Relaxed surfaces of SrMoO3 (Pm-3m)

Miller indices refer to the conventional cell with roughly a = 4.0 Å. A slab's termination, or an adsorbate's site, needn't be the most stable one. Unless it was free, the lattice is the bulk crystal's, which may come from another functional.

A (221) slab (16 Mo, 48 O and 16 Sr atoms), relaxed in r2SCAN with the first 26 atoms held:
80
Lattice="8.9267 0 0 3.5042 10.6924 0 0 0 26.0147" pbc="T T F"
O 0.918 1.231 11.681
O 1.794 3.905 11.681
Mo 6.257 3.905 11.681
O 2.67 6.578 11.681
O 3.546 9.251 11.681
Mo 8.009 9.251 11.681
Sr 7.175 0.644 12.344
O 8.051 3.317 12.344
Sr 8.927 5.99 12.344
O 9.803 8.663 12.344
O 4.505 0.056 13.007
Mo 0.918 2.729 13.007
O 5.381 2.729 13.007
O 6.257 5.402 13.007
Mo 2.67 8.075 13.007
O 7.133 8.075 13.007
O 2.711 2.141 13.671
Sr 3.587 4.814 13.671
O 4.463 7.487 13.671
Sr 5.339 10.16 13.671
Mo 4.505 1.553 14.334
O 8.968 1.553 14.334
O 9.844 4.226 14.334
Mo 6.257 6.899 14.334
O 10.72 6.899 14.334
O 11.596 9.573 14.334
O 5.247 0.693 7.769
O 7 6.039 7.769
O 7.275 2.536 8.216
O 9.027 7.882 8.216
Sr 5.419 4.324 8.51
Sr 7.171 9.67 8.51
Mo 6.422 1.097 9.019
Mo 8.174 6.443 9.02
O 1.987 0.915 9.219
O 2.868 3.643 9.172
O 3.739 6.261 9.219
O 4.62 8.99 9.172
Sr 9.338 2.897 9.49
Sr 11.09 8.243 9.49
O 8.064 0.312 9.638
O 9.816 5.658 9.638
O 7.138 4.995 10.282
Mo 2.764 5.073 10.311
O 8.89 10.342 10.282
Mo 4.516 10.419 10.312
O 5.906 2.291 10.411
O 7.658 7.637 10.411
Sr 3.506 1.821 11.063
O 4.449 4.555 11.139
Sr 5.258 7.167 11.063
O 6.201 9.901 11.139
Sr 7.151 3.637 14.773
Sr 8.903 8.983 14.773
O 6.283 1.052 15.11
O 8.035 6.399 15.11
O 3.644 0.133 15.465
O 5.396 5.479 15.465
Mo 8.092 0.395 15.773
O 4.405 2.985 15.806
Mo 9.844 5.741 15.773
O 6.157 8.331 15.805
Sr 1.903 2.468 16.137
Sr 3.655 7.814 16.137
O 2.729 5.095 16.352
O 4.481 10.441 16.353
O 8.346 2.122 16.922
O 10.098 7.468 16.922
Mo 4.473 4.772 17.042
Mo 6.225 10.118 17.042
Sr 5.349 1.528 17.541
Sr 7.102 6.875 17.541
Mo 8.102 3.754 17.739
O 6.225 3.96 17.731
Mo 9.854 9.1 17.739
O 7.977 9.306 17.731
O 9.11 5.244 17.807
O 10.863 10.59 17.807
O 2.951 0.965 17.984
O 4.703 6.311 17.984
